Relaxed structures from a DFT study of an O vacancy near the interface of amorphous HfO2 on amorphous In3GaZn2O8

They can include metastable forms and reference structures, such as a clean host or a free molecule. Learned potentials proposed many of the starting structures, and made any amorphous part.

A reaction's end (Ga10Hf40In30O159Zn20), relaxed in r2SCAN:
259
Lattice="11 0 0 0 11 0 0 0 26.6804" pbc="T T T"
O 5.241 3.332 0.016
In 1.751 9.274 0.262
O 4.365 5.829 0.379
O 5.041 0.031 0.517
Ga 0.828 4.118 0.735
O 3.531 8.33 0.724
In 9.66 1.839 0.816
O 10.474 5.408 0.936
O 0.553 7.711 1.025
Zn 4.894 1.83 1.159
O 7.17 5.374 1.413
Zn 6.997 7.396 1.492
O 7.38 9.744 1.46
O 8.945 7.476 1.594
In 9.545 9.502 1.817
O 0.469 2.622 1.884
Zn 5.712 4.226 1.903
O 0.626 10.202 1.86
Zn 7.201 0.576 2.046
O 1.92 5.043 2.006
In 4.898 9.541 1.989
In 1.764 0.963 2.059
In 3.603 6.586 2.139
O 6.459 2.389 2.412
Ga 0.668 6.44 2.386
O 9.189 0.577 2.47
O 3.473 2.129 2.494
In 8.904 4.773 2.464
O 5.396 7.631 2.747
O 3.055 10.373 2.922
Zn 3.042 3.841 3.316
O 4.63 5.013 3.324
O 2.044 7.347 3.307
O 5.76 10.826 3.539
O 10.482 5.959 3.691
In 1.43 9.243 3.711
Zn 4.096 0.771 3.886
O 10.184 9.2 3.912
In 0 3.486 4.015
O 0.673 1.296 4.235
Zn 6.96 2.174 4.178
O 7.885 5.554 4.252
In 9.849 0.261 4.517
In 5.777 6.485 4.606
In 9.189 7.379 4.583
O 1.875 3.934 4.826
O 7.234 8.07 4.807
O 7.891 0.665 5.04
In 6.589 9.903 5.308
O 3.454 1.353 5.536
O 3.816 6.88 5.635
O 9.77 3.607 5.667
O 6.986 3.046 5.84
O 1.794 9.293 5.759
Ga 8.064 4.596 5.867
In 1.492 1.152 6.23
In 2.596 5.263 6.258
O 4.676 9.698 6.275
O 6.282 5.486 6.366
O 10.604 0.064 6.504
O 9.832 7.901 6.514
Ga 3.306 8.434 6.487
Ga 4.205 0.373 6.928
Zn 0.224 9.163 6.93
Zn 5.446 3.565 6.971
In 7.577 1.34 7.119
O 7.374 10.265 7.231
O 5.502 1.521 7.467
O 8.778 5.259 7.477
O 0.979 5.522 7.481
O 3.782 4.235 7.568
In 10.557 3.961 7.684
O 2.675 0.269 7.912
O 0.838 2.244 7.935
Ga 9.123 7.01 7.917
O 9.071 2.308 8.119
Zn 6.321 6.047 8.172
O 2.827 8.063 8.238
In 10.325 0.574 8.573
O 6.301 4.072 8.848
O 7.524 7.504 8.768
O 0.447 9.732 8.824
Zn 1.451 6.715 8.97
In 6.988 9.598 9.121
O 10.389 7.005 9.275
Zn 2.126 1.908 9.355
Zn 5.373 1.251 9.472
In 2.587 9.755 9.512
In 4.29 4.446 9.62
O 4.928 10.32 9.623
O 7.257 1.189 9.675
O 9.017 10.011 9.738
In 8.005 3.363 9.766
O 10.045 4.225 9.815
O 5.253 6.423 9.842
O 3.965 2.416 9.904
Ga 10.479 8.78 10.24
O 2.623 5.648 10.255
O 10.416 1.179 10.533
O 2.293 0.418 10.74
O 1.329 8.034 10.679
Ga 9.8 5.894 10.782
In 7.001 7.029 11.016
In 3.751 7.188 11.121
In 8.5 0.545 11.235
O 1.645 2.941 11.205
O 8.007 5.234 11.182
O 6.62 9.057 11.195
O 9.157 7.643 11.336
In 10.594 3.014 11.597
Ga 5.121 10.096 11.592
O 3.51 9.132 11.666
O 8.477 2.666 11.772
Zn 0.749 0.369 11.854
In 3.542 1.898 11.938
O 4.057 4.068 12.08
In 2.02 4.776 12.118
O 10.798 9.676 12.071
O 5.424 0.872 12.223
O 10.865 5.229 12.187
O 5.389 6.751 12.554
In 1.359 8.356 12.776
Zn 8.063 4.194 12.916
O 8.063 10.689 13.04
In 9.134 8.787 13.101
O 10.824 1.502 13.164
O 2.573 6.583 13.196
Ga 4.985 5.087 13.264
O 2.615 0.982 13.582
O 5.221 9.847 13.69
O 6.403 4.087 13.801
O 10.726 7.508 13.874
O 1.238 3.926 13.973
Zn 5.881 8.035 13.991
O 7.732 7.683 14.068
Hf 6.371 0.421 14.217
Zn 3.392 10.355 14.34
O 9.213 4.591 14.417
Hf 10.991 5.597 14.384
Zn 9.791 0.712 14.682
Hf 1.193 2.028 14.699
O 2.246 8.766 14.684
O 4.319 5.289 15
O 5.212 1.933 15.096
Hf 3.15 6.989 15.346
O 8.089 0.447 15.397
O 0.494 10.94 15.385
Zn 8.305 6.709 15.569
O 10.444 2.418 15.675
O 4.911 7.972 15.68
Hf 5.827 3.901 15.776
O 1.505 5.915 15.843
O 2.478 2.373 16.232
O 5.871 10.767 16.18
O 10.018 5.959 16.259
O 3.134 10.718 16.291
O 7.496 2.816 16.381
Hf 9.275 3.864 16.431
O 6.952 5.463 16.382
Hf 1.382 9.737 16.667
Hf 4.355 1.205 16.848
O 7.665 7.955 17.041
Hf 5.836 8.941 17.199
Hf 7.811 0.93 17.321
O 2.531 7.829 17.296
O 4.658 3.422 17.351
O 10.826 8.297 17.374
O 0.171 4.123 17.591
Hf 0.675 6.427 17.666
O 9.506 10.696 17.656
Hf 2.057 3.33 17.912
O 9.268 2.094 18.237
O 8.649 4.66 18.213
O 5.965 1.288 18.314
Hf 7.097 6.029 18.346
Hf 9.066 8.819 18.329
O 5.332 7.398 18.433
O 4.516 9.912 18.524
O 7.251 10.039 18.517
O 1.318 10.676 18.473
O 3.387 1.885 18.68
O 2.217 5.196 18.729
O 0.925 2.148 19.119
Hf 10.517 0.574 19.22
O 5.998 4.826 19.345
Hf 5.255 3.009 19.443
Hf 10.081 3.688 19.424
Hf 3.621 8.154 19.355
O 10.708 5.884 19.505
O 8.373 7.199 19.479
O 1.508 7.726 19.735
O 10.034 9.492 19.999
Hf 5.932 10.718 20.03
Hf 2.533 0.678 20.092
O 6.855 2.46 20.493
O 4.552 1.057 20.731
O 9.855 1.948 20.688
O 8.75 4.517 20.724
Hf 1.554 5.791 20.653
O 3.645 6.604 20.674
O 2.757 9.711 20.725
O 5.134 9.062 20.916
O 0.669 0.191 21
O 0.516 4.002 21.031
O 4.307 3.705 21.15
Hf 9.328 6.365 21.13
Hf 0.741 9.08 21.185
O 7.381 10.704 21.365
O 2.331 1.935 21.717
O 0.131 6.992 21.887
Hf 7.518 3.508 21.974
Hf 0.341 2.151 22.068
O 8.052 7.638 22.061
Hf 4.41 5.503 22.231
O 6.428 5.216 22.371
O 2.28 5.642 22.556
Hf 3.952 9.133 22.584
Hf 8.256 9.551 22.621
Hf 4.177 2.164 22.655
O 2.01 8.556 22.806
O 10.269 9.418 22.78
O 4.202 0.041 23.112
O 8.868 5.401 23.065
O 6.226 2.367 23.242
O 8.956 2.625 23.224
O 4.882 7.372 23.267
O 0.658 0.698 23.713
O 4.088 4.062 23.66
O 0.491 3.279 23.781
Hf 7.246 6.63 23.756
Hf 1.38 6.886 23.854
O 7.288 8.691 24.214
O 8.653 10.937 24.211
Hf 9.782 4.231 24.488
Hf 7.58 1.702 24.62
O 3.28 1.863 24.585
Hf 10.557 10.262 24.666
O 3.788 9.195 24.843
O 6.154 0.217 24.925
O 10.943 5.937 24.912
O 5.774 5.795 25.018
O 2.856 6.315 25.063
O 0.63 8.551 25.21
Hf 4.139 0.117 25.259
Hf 1.23 1.929 25.254
O 8.075 3.515 25.428
O 8.402 6.318 25.462
Hf 3.896 4.388 25.632
Hf 4.537 7.418 25.636
Hf 7.316 9.883 26.028
O 10.642 3.175 26.137
O 10.859 0.616 26.161
Zn 7.029 4.9 26.243
O 9.317 9.205 26.192
O 2.192 3.56 26.281
Hf 10.027 7.141 26.423
O 2.384 0.325 26.486
O 6.139 8.271 26.543
O 7.939 0.98 26.603

A reaction's end (Ga10H2Hf40In30O159Zn20), relaxed in HSE06:
261
Lattice="11 0 0 0 11 0 0 0 26.6804" pbc="T T T"
O 5.22 3.366 0.077
In 1.734 9.225 0.232
O 4.361 5.845 0.365
O 5.066 0.037 0.545
H 8.345 3.222 0.641
Ga 0.791 4.044 0.739
O 3.532 8.334 0.705
In 9.789 1.592 0.76
O 10.451 5.348 0.905
O 0.562 7.655 0.979
Zn 4.921 1.835 1.187
H 8.139 2.996 1.337
O 7.435 9.711 1.441
O 7.207 5.355 1.459
Zn 6.977 7.396 1.47
O 8.938 7.435 1.535
O 0.51 2.45 1.73
In 9.551 9.443 1.843
O 0.622 10.158 1.845
In 1.861 0.9 1.917
Zn 5.738 4.223 1.959
O 1.887 5.012 1.996
In 4.852 9.533 1.985
In 3.635 6.567 2.127
Zn 7.188 0.491 2.152
Ga 0.721 6.452 2.384
O 9.174 0.549 2.479
O 3.477 2.126 2.508
O 6.478 2.357 2.457
In 9.008 5.061 2.567
O 5.395 7.638 2.747
O 3.032 10.369 2.928
O 2.103 7.381 3.245
Zn 2.984 3.835 3.334
O 4.612 5.015 3.337
O 5.729 10.793 3.541
O 10.473 6.281 3.687
In 1.414 9.234 3.713
Zn 4.067 0.769 3.901
O 10.166 9.264 3.938
In 10.877 3.491 4.042
Zn 7.021 2.246 4.214
O 0.586 1.395 4.309
O 7.9 5.655 4.335
In 9.84 0.292 4.545
In 5.753 6.519 4.639
In 9.153 7.506 4.707
O 1.801 3.986 4.828
O 7.182 8.128 4.851
O 7.878 0.684 5.055
In 6.541 9.951 5.349
O 3.406 1.362 5.54
O 3.792 6.886 5.66
O 1.764 9.235 5.745
O 9.768 3.736 5.783
O 7.006 3.091 5.875
Ga 8.064 4.66 5.934
In 1.448 1.264 6.25
In 2.555 5.271 6.268
O 4.63 9.736 6.282
O 6.257 5.515 6.383
O 10.603 0.099 6.538
Ga 3.287 8.444 6.5
O 9.801 7.979 6.605
Ga 4.155 0.405 6.943
Zn 5.437 3.599 6.987
Zn 0.242 9.219 6.97
In 7.555 1.376 7.144
O 7.328 10.316 7.255
O 5.475 1.546 7.452
O 0.977 5.559 7.523
O 3.763 4.268 7.569
O 8.716 5.327 7.569
In 10.539 4.022 7.743
O 2.631 0.307 7.923
O 0.814 2.3 7.968
Ga 9.098 7.065 7.989
O 9.048 2.316 8.149
Zn 6.337 6.055 8.199
O 2.809 8.116 8.256
In 10.316 0.606 8.593
O 7.486 7.558 8.8
O 6.283 4.082 8.871
O 0.433 9.771 8.871
Zn 1.451 6.754 9.006
In 6.974 9.64 9.144
O 10.371 7.032 9.324
Zn 2.11 1.932 9.379
Zn 5.354 1.29 9.465
In 2.574 9.788 9.53
In 4.266 4.475 9.611
O 4.926 10.363 9.621
O 7.236 1.226 9.703
In 7.991 3.386 9.78
O 10.02 4.247 9.843
O 8.998 10.04 9.758
O 3.95 2.458 9.92
O 5.238 6.423 9.864
O 2.625 5.675 10.286
Ga 10.467 8.812 10.273
O 10.403 1.195 10.549
O 1.302 8.056 10.708
O 2.291 0.44 10.757
Ga 9.78 5.918 10.815
In 6.982 7.05 11.015
In 8.488 0.58 11.239
O 1.627 2.963 11.217
O 7.99 5.267 11.194
In 3.759 7.193 11.155
O 6.582 9.062 11.193
O 9.13 7.668 11.358
In 10.586 3.027 11.604
O 3.509 9.139 11.632
Ga 5.103 10.12 11.583
O 8.478 2.694 11.772
Zn 0.738 0.384 11.866
In 3.534 1.921 11.944
O 4.029 4.074 12.113
In 2.009 4.787 12.127
O 10.789 9.688 12.103
O 5.398 0.883 12.229
O 10.857 5.239 12.197
O 5.389 6.748 12.568
In 1.328 8.339 12.789
Zn 8.04 4.208 12.921
O 8.04 10.701 13.019
In 9.119 8.808 13.107
O 10.82 1.526 13.173
O 2.578 6.595 13.193
Ga 4.965 5.092 13.281
O 2.61 1.004 13.577
O 5.201 9.862 13.687
O 6.381 4.087 13.802
O 10.704 7.506 13.876
O 1.233 3.943 13.975
Zn 5.875 8.054 13.983
O 7.731 7.747 14.11
Hf 6.366 0.42 14.209
Zn 3.373 10.368 14.337
O 9.194 4.607 14.424
Hf 10.976 5.597 14.388
Zn 9.8 0.736 14.708
Hf 1.195 2.041 14.694
O 2.231 8.771 14.676
O 4.318 5.295 15.018
O 5.215 1.927 15.099
Hf 3.142 6.995 15.348
O 8.086 0.447 15.384
O 0.505 10.958 15.395
Zn 8.298 6.707 15.567
O 10.449 2.441 15.668
O 4.902 7.975 15.673
Hf 5.826 3.894 15.777
O 1.495 5.921 15.832
O 2.481 2.373 16.231
O 5.88 10.767 16.183
O 10.017 5.952 16.264
O 3.138 10.716 16.292
O 7.491 2.805 16.38
Hf 9.262 3.865 16.433
O 6.964 5.443 16.385
Hf 1.387 9.732 16.659
Hf 4.357 1.208 16.846
O 7.654 7.933 17.056
Hf 5.83 8.933 17.191
Hf 7.801 0.916 17.309
O 4.669 3.397 17.348
O 2.522 7.824 17.277
O 10.824 8.291 17.37
O 0.167 4.115 17.591
O 9.49 10.682 17.649
Hf 0.673 6.42 17.657
Hf 2.046 3.317 17.909
O 9.27 2.078 18.219
O 8.65 4.649 18.214
O 5.961 1.271 18.319
Hf 7.098 6.02 18.345
Hf 9.062 8.806 18.322
O 5.333 7.386 18.425
O 4.517 9.887 18.522
O 7.243 10.024 18.506
O 1.316 10.664 18.464
O 3.387 1.884 18.679
O 2.215 5.182 18.713
O 0.925 2.128 19.11
Hf 10.515 0.558 19.201
O 5.994 4.812 19.329
Hf 5.259 2.996 19.443
Hf 10.079 3.668 19.412
Hf 3.64 8.131 19.369
O 10.714 5.87 19.5
O 8.384 7.183 19.475
O 1.525 7.702 19.724
O 10.041 9.481 19.978
Hf 5.918 10.694 20.013
Hf 2.529 0.665 20.078
O 6.854 2.453 20.491
Hf 1.558 5.767 20.638
O 4.548 1.033 20.723
O 9.857 1.927 20.666
O 8.75 4.492 20.715
O 3.646 6.57 20.674
O 2.754 9.698 20.717
O 5.115 9.03 20.901
O 0.67 0.174 20.975
O 0.518 3.98 21.006
Hf 9.338 6.333 21.117
O 4.32 3.681 21.16
Hf 0.749 9.057 21.154
O 7.362 10.655 21.347
O 2.337 1.912 21.706
O 0.146 6.958 21.871
Hf 0.343 2.129 22.037
Hf 7.517 3.493 21.974
O 8.053 7.594 22.048
Hf 4.402 5.473 22.242
O 6.421 5.191 22.376
O 2.284 5.6 22.542
Hf 4.185 2.134 22.649
Hf 3.947 9.117 22.578
Hf 8.254 9.509 22.59
O 10.272 9.364 22.73
O 2.012 8.525 22.783
O 8.865 5.364 23.043
O 4.214 0.021 23.113
O 6.234 2.32 23.221
O 8.965 2.596 23.207
O 4.876 7.356 23.257
O 0.655 0.677 23.664
O 4.099 4.027 23.676
Hf 7.253 6.594 23.741
O 0.49 3.255 23.753
Hf 1.383 6.851 23.828
O 7.311 8.653 24.196
O 8.681 10.89 24.151
Hf 9.767 4.199 24.483
Hf 7.603 1.657 24.587
O 3.282 1.819 24.589
Hf 10.581 10.203 24.594
O 3.791 9.182 24.823
O 6.173 0.179 24.926
O 10.945 5.902 24.885
O 5.773 5.794 25.018
O 2.87 6.296 25.039
Hf 1.234 1.923 25.192
O 0.657 8.509 25.172
Hf 4.167 0.089 25.263
O 8.006 3.511 25.35
O 8.412 6.26 25.44
Hf 3.884 4.392 25.641
Hf 4.542 7.415 25.617
Hf 7.366 9.852 26.008
O 10.965 0.507 26.09
O 10.596 3.084 26.087
O 9.356 9.159 26.15
O 2.159 3.564 26.242
Zn 7.019 4.912 26.262
Hf 10.035 7.102 26.392
O 2.436 0.266 26.514
O 8.03 0.886 26.516
O 6.138 8.272 26.529

A reaction's end (Ga10H2Hf40In30O159Zn20), relaxed in HSE06:
261
Lattice="11 0 0 0 11 0 0 0 26.6804" pbc="T T T"
O 5.239 3.362 0.057
O 4.3 5.856 0.321
In 1.688 9.334 0.3
O 4.949 0.038 0.523
O 3.441 8.338 0.719
In 9.553 1.879 0.815
Ga 0.843 4.081 0.753
O 10.575 5.469 0.877
O 0.372 7.881 1.139
Zn 4.88 1.83 1.167
O 6.979 5.453 1.39
O 7.447 9.696 1.445
H 8.77 3.481 1.464
Zn 6.902 7.503 1.465
O 8.871 7.368 1.613
In 9.593 9.442 1.785
O 0.653 10.3 1.935
O 0.387 2.755 2.043
O 1.961 5.074 1.954
In 4.746 9.562 1.984
Zn 5.787 4.119 2.05
In 3.636 6.571 2.111
Zn 7.176 0.456 2.23
In 8.849 5.224 2.25
Ga 0.698 6.448 2.326
In 1.639 1.07 2.387
O 9.206 0.515 2.455
O 3.426 2.151 2.514
O 6.389 2.293 2.538
O 5.33 7.686 2.769
O 3.025 10.43 3.008
Zn 3.041 3.895 3.307
O 4.642 5.042 3.344
O 2.047 7.338 3.262
O 5.737 10.714 3.528
H 9.114 2.99 3.647
O 10.486 5.823 3.584
In 1.462 9.212 3.721
Zn 4.195 0.838 3.89
O 10.203 9.121 3.89
Zn 7.565 2.398 4.063
In 10.978 3.557 4.136
O 7.946 5.566 4.234
O 0.635 1.33 4.33
In 9.863 0.185 4.5
In 5.758 6.518 4.612
In 9.198 7.347 4.606
O 1.884 4.019 4.812
O 7.246 8.062 4.815
O 7.922 0.625 4.993
In 6.594 9.893 5.31
O 3.427 1.314 5.536
O 3.812 6.893 5.657
O 7.098 3.076 5.82
O 9.888 3.862 5.819
O 1.793 9.259 5.764
Ga 8.105 4.654 5.919
In 1.499 1.088 6.294
In 2.616 5.271 6.289
O 6.314 5.511 6.336
O 4.695 9.701 6.292
O 10.606 0.03 6.503
O 9.867 7.836 6.511
Ga 3.323 8.448 6.512
Ga 4.228 0.38 6.928
Zn 5.511 3.572 6.927
In 7.597 1.357 7.042
Zn 0.233 9.142 6.951
O 7.383 10.295 7.221
O 5.532 1.536 7.429
O 3.844 4.248 7.538
O 8.701 5.284 7.597
O 1.041 5.514 7.554
In 10.598 3.987 7.781
O 2.708 0.249 7.925
O 0.841 2.222 7.955
Ga 9.123 7.026 7.951
O 9.079 2.277 8.101
Zn 6.403 6.011 8.178
O 2.841 8.09 8.258
In 10.306 0.562 8.585
O 6.319 4.049 8.845
O 7.522 7.554 8.761
O 0.447 9.736 8.835
Zn 1.483 6.737 9.018
In 7.003 9.635 9.117
O 10.388 7.007 9.297
Zn 5.399 1.292 9.445
Zn 2.126 1.906 9.387
In 2.6 9.756 9.534
In 4.308 4.45 9.584
O 4.979 10.362 9.605
O 7.275 1.216 9.713
O 9.023 10.024 9.748
In 8.022 3.346 9.755
O 10.049 4.212 9.839
O 5.282 6.394 9.843
O 3.973 2.437 9.909
O 2.668 5.651 10.28
Ga 10.484 8.787 10.259
O 10.423 1.177 10.54
O 1.31 8.037 10.695
O 2.309 0.415 10.752
Ga 9.802 5.896 10.799
In 7.014 7.035 10.991
In 3.808 7.162 11.149
In 8.512 0.563 11.249
O 1.648 2.943 11.208
O 8.018 5.249 11.175
O 6.619 9.046 11.177
O 9.159 7.65 11.343
In 10.608 3.005 11.613
O 3.547 9.114 11.583
Ga 5.14 10.106 11.565
O 8.504 2.683 11.768
Zn 0.756 0.364 11.863
In 3.56 1.902 11.939
O 4.051 4.051 12.116
In 2.036 4.767 12.121
O 10.807 9.668 12.092
O 5.421 0.867 12.227
O 10.882 5.222 12.182
O 5.424 6.727 12.56
In 1.342 8.312 12.778
Zn 8.054 4.195 12.912
O 8.061 10.684 13.027
In 9.136 8.788 13.098
O 10.833 1.502 13.172
O 2.606 6.581 13.177
Ga 4.985 5.076 13.281
O 2.624 0.99 13.572
O 5.213 9.845 13.675
O 6.402 4.075 13.807
O 10.719 7.483 13.862
O 1.244 3.922 13.963
Zn 5.89 8.039 13.983
O 7.748 7.737 14.112
Hf 6.374 0.406 14.213
Zn 3.386 10.354 14.338
O 9.21 4.586 14.418
Hf 10.987 5.575 14.38
Zn 9.806 0.725 14.713
Hf 1.207 2.021 14.696
O 2.244 8.758 14.658
O 4.331 5.289 15.014
O 5.226 1.918 15.101
Hf 3.15 6.989 15.345
O 8.09 0.446 15.39
O 0.511 10.947 15.397
Zn 8.307 6.708 15.578
O 10.461 2.433 15.67
O 4.911 7.968 15.672
Hf 5.838 3.889 15.781
O 1.503 5.91 15.825
O 2.486 2.369 16.232
O 5.881 10.756 16.18
O 10.025 5.944 16.256
O 3.139 10.71 16.29
O 7.502 2.803 16.388
Hf 9.274 3.858 16.438
O 6.97 5.443 16.388
Hf 1.391 9.729 16.674
Hf 4.362 1.2 16.849
O 7.662 7.932 17.066
Hf 5.834 8.928 17.198
Hf 7.807 0.917 17.317
O 4.676 3.39 17.348
O 2.514 7.825 17.268
O 10.82 8.288 17.378
O 0.168 4.113 17.594
Hf 0.671 6.415 17.65
O 9.494 10.684 17.664
Hf 2.049 3.315 17.91
O 9.274 2.081 18.23
O 8.657 4.653 18.217
O 5.967 1.269 18.32
Hf 9.063 8.808 18.338
Hf 7.102 6.018 18.351
O 5.332 7.386 18.428
O 4.521 9.893 18.52
O 7.245 10.023 18.515
O 1.314 10.667 18.472
O 3.387 1.881 18.678
O 2.213 5.184 18.71
O 0.927 2.133 19.116
Hf 10.516 0.567 19.218
O 5.999 4.807 19.329
Hf 5.261 2.992 19.448
Hf 10.083 3.676 19.425
Hf 3.64 8.142 19.378
O 10.713 5.877 19.501
O 8.378 7.186 19.491
O 1.526 7.717 19.736
O 10.036 9.489 19.998
Hf 5.921 10.696 20.025
Hf 2.529 0.674 20.09
O 6.854 2.45 20.503
Hf 1.558 5.779 20.633
O 4.548 1.041 20.719
O 9.862 1.938 20.683
O 8.751 4.5 20.727
O 3.647 6.575 20.666
O 2.747 9.706 20.726
O 5.108 9.031 20.896
O 0.669 0.183 20.994
O 0.515 3.991 21.02
Hf 9.333 6.34 21.13
O 4.319 3.689 21.155
Hf 0.738 9.073 21.176
O 7.354 10.647 21.372
O 2.331 1.924 21.714
O 0.136 6.978 21.872
Hf 7.517 3.496 21.984
Hf 0.344 2.139 22.067
O 8.066 7.602 22.077
Hf 4.411 5.489 22.238
O 6.431 5.203 22.378
O 2.279 5.624 22.532
Hf 3.935 9.122 22.579
Hf 8.255 9.515 22.629
Hf 4.178 2.159 22.655
O 1.993 8.551 22.802
O 10.268 9.396 22.786
O 4.186 0.034 23.09
O 8.869 5.362 23.076
O 6.225 2.35 23.241
O 8.952 2.6 23.228
O 4.863 7.353 23.251
O 0.628 0.685 23.708
O 4.093 4.058 23.666
O 0.484 3.252 23.785
Hf 7.264 6.594 23.772
Hf 1.373 6.869 23.814
O 7.312 8.65 24.229
O 8.653 10.9 24.207
Hf 9.784 4.187 24.496
Hf 7.573 1.666 24.613
O 3.299 1.866 24.581
Hf 10.555 10.256 24.67
O 3.792 9.168 24.783
O 6.145 0.183 24.917
O 10.93 5.93 24.87
O 5.776 5.804 25.013
O 2.835 6.287 25.022
Hf 4.117 0.089 25.221
O 0.598 8.501 25.238
Hf 1.228 1.882 25.269
O 8.062 3.49 25.411
O 8.412 6.292 25.49
Hf 3.873 4.37 25.642
Hf 4.51 7.406 25.591
Hf 7.318 9.883 26.029
O 10.797 0.619 26.17
O 10.683 3.159 26.159
O 9.316 9.169 26.199
O 2.308 0.22 26.273
O 2.211 3.485 26.328
Zn 6.943 4.808 26.258
Hf 10.051 7.147 26.332
O 6.048 8.337 26.535
O 7.91 0.937 26.566
